Relaxed point defects in Ca2SnBr6 (R-3m)

Each is one defect in a periodic cell, named by the atoms that it adds and removes. Nearby atoms may have rearranged, and its site needn't be the most stable one. Unless it was free, the lattice is the bulk crystal's, which may come from another functional.

Sn in place of one Br atom (Br41Ca14Sn8, charge -3), relaxed in r2SCAN+rVV10:
63
Lattice="-8.4913 -7.3537 0 2.1228 -11.0306 0 0 -2.4512 18.8562" pbc="T T T"
Sn -2.11 -11.207 0.036
Sn -6.353 -11.165 0.132
Sn 1.967 -10.74 0.09
Sn -4.305 -7.395 0.224
Sn -2.052 -4.009 0.232
Br -0.525 -9.546 1.691
Br -6.324 -6.004 1.836
Br 0.112 -2.956 1.819
Br -6.516 -13.588 1.886
Br -1.479 -13.372 1.88
Br -4.428 -10.069 1.907
Br -2.557 -5.939 2.154
Br -6.355 -18.412 4.733
Br -4.237 -14.65 4.704
Br -2.111 -11.023 4.798
Br -4.291 -7.47 4.804
Br -0.033 -7.34 4.795
Br -2.017 -3.642 4.842
Br -6.382 -11.04 4.858
Ca -6.349 -15.925 6.223
Ca -4.238 -4.906 6.152
Ca -4.23 -12.26 6.312
Ca 0.024 -12.235 6.315
Ca -2.12 -8.588 6.333
Ca -6.389 -8.59 6.37
Ca 0.015 -4.925 6.384
Br -4.226 -17.102 7.784
Br -6.33 -13.526 7.846
Br -2.094 -13.517 7.789
Br 0.053 -9.78 7.83
Br -2.2 -6.111 7.815
Br -4.23 -9.821 7.883
Br -0.005 -2.449 7.891
Br -6.297 -18.422 10.823
Br -4.096 -14.558 10.783
Br -6.299 -10.987 10.814
Br -2.037 -10.954 10.806
Br -4.256 -7.285 10.797
Br -0.088 -7.231 10.75
Br -2.066 -3.6 10.814
Ca -2.124 -15.812 12.325
Ca -2.078 -8.454 12.319
Ca 0.046 -4.917 12.335
Ca -4.146 -12.224 12.356
Ca 0.127 -12.162 12.377
Ca -6.37 -8.529 12.381
Br -4.048 -17.172 13.937
Br -2.005 -13.394 13.92
Br -6.285 -13.3 13.885
Br -0.112 -9.756 13.91
Br -4.187 -9.737 13.878
Br -2.135 -6.028 13.904
Br 0.051 -2.489 13.926
Ca -6.315 -15.903 15.253
Br -4.243 -14.678 16.747
Br 0.173 -7.138 16.709
Sn -6.461 -18.436 17.042
Br -2.312 -11.144 17.16
Br -0.06 -14.723 17.268
Br -4.323 -7.633 17.301
Br -6.488 -11.028 17.465
Sn -0.034 -9.722 18.548
Sn -4.507 -17.158 18.772

Sn in place of one Br atom (Br41Ca14Sn8, charge +2, atomic moments summing to 0.6 μB), relaxed in r2SCAN+rVV10:
63
Lattice="-8.4913 -7.3537 0 2.1228 -11.0306 0 0 -2.4512 18.8562" pbc="T T T"
Sn 0.16 -7.461 0.017
Sn -2.066 -11.035 0.089
Sn -4.095 -7.366 0.247
Sn -2.228 -3.664 0.26
Sn -6.358 -10.895 0.474
Br 0.064 -9.848 1.627
Br -6.589 -6.064 1.629
Br -0.024 -1.874 1.623
Br -6.316 -13.784 1.737
Br -2.368 -13.624 1.674
Br -1.793 -6.377 1.74
Br -4.069 -9.872 1.858
Br -6.366 -11.056 4.65
Br -4.242 -14.741 4.741
Br -2.067 -11.066 4.723
Br -4.225 -7.36 4.68
Br -2.091 -3.681 4.659
Br -6.355 -18.366 4.766
Br 0.05 -7.407 4.754
Ca -4.223 -12.276 6.275
Ca 0.034 -12.281 6.316
Ca -6.346 -8.597 6.271
Ca -2.104 -8.602 6.291
Ca -4.22 -4.914 6.271
Ca 0.015 -4.929 6.269
Ca -6.341 -15.95 6.357
Br -2.103 -13.504 7.836
Br -4.237 -9.828 7.828
Br -2.112 -6.139 7.824
Br 0.041 -2.493 7.832
Br -4.197 -17.192 7.853
Br -6.349 -13.469 7.852
Br 0.004 -9.827 7.877
Br -4.184 -14.686 10.946
Br -6.405 -18.51 10.956
Br -6.413 -11.132 11.032
Br -2.116 -11.031 11.038
Br -4.358 -7.348 11.023
Br -0.14 -7.337 10.952
Br -2.13 -3.713 10.985
Ca -6.407 -15.947 12.191
Ca -2.111 -15.921 12.534
Ca -0.029 -12.343 12.536
Ca -6.419 -8.692 12.525
Ca -2.24 -8.566 12.524
Ca -4.236 -12.268 12.554
Ca -0.068 -4.933 12.579
Br -4.346 -17.175 14.087
Br -6.396 -13.639 14.056
Br 0.012 -9.804 14.078
Br -2.179 -6.168 14.15
Br -2.146 -13.511 14.165
Br -4.299 -9.831 14.156
Br -0.037 -2.468 14.207
Sn -6.412 -16.237 16.132
Br -0.049 -14.964 17.264
Br -4.408 -14.513 17.292
Br -2.22 -11.048 17.293
Br -4.011 -7.442 17.343
Br 0.051 -7.203 17.334
Br -6.234 -11.224 17.412
Sn -6.341 -20.743 18.591
Sn -4.39 -17.292 18.82

Sn in place of one Br atom (Br41Ca14Sn8, charge -2, atomic moments summing to 0.6 μB), relaxed in r2SCAN+rVV10:
63
Lattice="-8.4913 -7.3537 0 2.1228 -11.0306 0 0 -2.4512 18.8562" pbc="T T T"
Sn 2.081 -10.923 0.042
Sn 0.201 -7.315 0.031
Sn -6.365 -11.009 0.09
Sn -4.241 -7.297 0.08
Sn -2.181 -3.717 0.054
Br -1.893 -13.366 1.638
Br -6.073 -13.473 1.826
Br -4.297 -9.912 1.81
Br -0.358 -9.764 1.768
Br -6.358 -5.996 1.795
Br -0.005 -3.026 1.838
Br -2.567 -5.878 1.864
Br -6.367 -18.389 4.73
Br 0.002 -7.347 4.717
Br -4.221 -14.679 4.783
Br -2.14 -11.051 4.787
Br -6.335 -11.028 4.8
Br -4.264 -7.371 4.77
Br -2.135 -3.653 4.783
Ca -6.363 -15.925 6.282
Ca 0.01 -12.243 6.308
Ca -6.374 -8.574 6.317
Ca -2.116 -8.577 6.279
Ca -4.246 -4.901 6.3
Ca 0.001 -4.903 6.275
Ca -4.24 -12.255 6.364
Br -4.254 -17.146 7.832
Br -6.392 -13.49 7.837
Br 0.009 -9.784 7.821
Br -2.122 -6.128 7.812
Br 0.003 -2.467 7.831
Br -2.092 -13.48 7.851
Br -4.23 -9.775 7.86
Br -6.318 -11.026 10.849
Br -2.076 -10.978 10.849
Br -0.064 -7.295 10.837
Br -6.321 -18.442 10.85
Br -4.14 -14.615 10.869
Br -4.256 -7.292 10.851
Br -2.095 -3.65 10.851
Ca -2.134 -15.842 12.395
Ca -4.177 -12.257 12.392
Ca 0.095 -12.2 12.366
Ca -6.387 -8.554 12.385
Ca -2.095 -8.487 12.367
Ca 0.025 -4.95 12.358
Br -4.218 -9.769 13.923
Br 0.022 -2.501 13.94
Br -4.08 -17.206 14.009
Br -2.035 -13.409 13.99
Br -6.324 -13.274 14.018
Br -0.127 -9.817 13.974
Br -2.125 -6.065 13.982
Ca -6.356 -15.895 15.209
Sn -6.522 -18.551 16.978
Br -4.317 -14.792 16.955
Br 0.146 -7.354 16.951
Br -0.016 -14.598 17.154
Br -2.031 -10.825 17.225
Br -4.285 -7.538 17.159
Br -6.491 -11.054 17.252
Sn -4.573 -17.371 18.725
Sn -2.091 -13.422 18.815

Ca in place of one Br atom (Br41Ca15Sn7, charge -3), relaxed in r2SCAN+rVV10:
63
Lattice="-8.4911 -7.3535 0 2.1228 -11.0302 0 0 -2.4512 18.8611" pbc="T T T"
Sn -1.993 -3.697 0.034
Sn -6.27 -11.427 0.103
Sn 2.024 -10.804 0.059
Sn -1.938 -10.909 0.191
Sn 0.57 -7.543 0.327
Br -1.883 -13.153 1.703
Br -4.03 -9.831 1.655
Br -2.606 -5.857 1.719
Br 0.23 -3.127 1.92
Br -5.955 -13.507 2.142
Br -6.356 -6.393 2.09
Br 0.121 -9.711 2.349
Br -6.242 -18.542 4.827
Br -3.98 -14.653 4.788
Br -0.082 -7.182 4.781
Br -2.08 -3.64 4.833
Br -2.099 -10.986 4.875
Br -6.231 -10.918 4.891
Br -4.157 -7.35 4.897
Ca -6.303 -15.889 5.906
Ca -4.171 -12.248 6.331
Ca 0.057 -12.223 6.284
Ca 0.09 -4.809 6.282
Ca -6.272 -8.528 6.431
Ca -2.038 -8.541 6.358
Ca -4.14 -4.893 6.369
Br -4.273 -17.018 7.834
Br -6.312 -13.552 7.789
Br 0.186 -9.73 7.801
Br -2.029 -13.442 7.945
Br -2.006 -6.089 7.948
Br -4.161 -9.788 7.973
Br 0.032 -2.413 7.96
Br -2.234 -10.961 10.839
Br -2.075 -3.803 10.918
Br -6.198 -18.193 10.96
Br -4.303 -7.293 10.981
Br -4.236 -14.64 11.074
Br -6.426 -10.939 11.083
Br 0.102 -7.338 11.061
Ca 0.036 -12.208 12.072
Ca -2.152 -8.568 12.466
Ca -2.073 -15.898 12.607
Ca -4.284 -12.162 12.599
Ca -6.364 -8.458 12.708
Ca 0.004 -4.906 12.692
Ca -6.307 -15.863 12.758
Br -1.977 -13.295 13.887
Br -0.045 -9.946 13.923
Br -0.172 -2.3 13.944
Br -2.124 -6.24 14.034
Br -4.241 -9.721 14.077
Br -4.139 -17.033 14.186
Br -6.32 -13.397 14.185
Ca -0.108 -12.171 16.23
Br -0.042 -14.913 16.588
Br -2.327 -10.705 16.912
Br 0.029 -7.396 17.094
Br -4.176 -7.16 17.207
Br -3.762 -14.47 17.252
Br -6.527 -11.359 17.256
Sn -5.979 -18.32 17.363
Sn -4.67 -9.45 18.844

Ca in place of one Br atom (Br41Ca15Sn7, charge -2, atomic moments summing to 0.6 μB), relaxed in r2SCAN+rVV10:
63
Lattice="-8.4911 -7.3535 0 2.1228 -11.0302 0 0 -2.4512 18.8611" pbc="T T T"
Sn -4.442 -7.215 0.046
Sn 1.998 -10.799 0.106
Sn -2.044 -3.798 0.122
Sn -6.304 -11.076 0.167
Sn -2.048 -11.005 0.16
Sn 0.628 -7.526 0.276
Br -1.832 -13.266 1.689
Br -6.343 -6.328 1.849
Br -2.456 -5.919 1.847
Br -6.038 -13.291 1.872
Br -3.91 -9.97 1.91
Br 0.007 -3.022 1.968
Br 0.201 -9.608 2.218
Br -6.267 -18.43 4.838
Br -4.12 -14.657 4.766
Br -4.188 -7.344 4.843
Br 0.034 -7.204 4.826
Br -6.29 -10.96 4.883
Br -2.038 -11.015 4.865
Br -2.06 -3.63 4.873
Ca -6.297 -15.885 6.177
Ca -4.174 -12.232 6.319
Ca 0.076 -12.219 6.339
Ca -2.043 -8.536 6.301
Ca -4.175 -4.876 6.31
Ca -6.287 -8.533 6.39
Ca 0.073 -4.828 6.374
Br -4.208 -17.059 7.881
Br -6.286 -13.487 7.892
Br -2.056 -13.457 7.929
Br -4.16 -9.773 7.922
Br 0.109 -9.732 7.875
Br -2.063 -6.111 7.919
Br 0.054 -2.391 7.979
Br -2.241 -10.954 10.845
Br -6.206 -18.212 10.918
Br -2.063 -3.826 10.906
Br -4.256 -7.318 10.964
Br -4.208 -14.649 11.052
Br -6.429 -10.976 11.052
Br 0.076 -7.353 11.06
Ca 0.031 -12.222 12.029
Ca -2.146 -8.579 12.506
Ca -2.061 -15.933 12.572
Ca -4.277 -12.17 12.574
Ca -6.357 -8.488 12.61
Ca -6.288 -15.869 12.685
Ca 0.011 -4.929 12.67
Br -1.969 -13.336 13.876
Br -0.002 -9.964 13.907
Br -0.173 -2.317 13.923
Br -4.14 -17.078 14.135
Br -4.267 -9.729 14.055
Br -2.116 -6.227 14.08
Br -6.306 -13.415 14.168
Ca -0.081 -12.243 16.115
Br -0.125 -14.937 16.739
Br -2.282 -10.783 16.83
Br -6.512 -10.835 17.101
Br 0.321 -7.325 17.196
Sn -6.011 -18.267 17.274
Br -3.962 -14.55 17.38
Br -4.405 -7.378 17.38
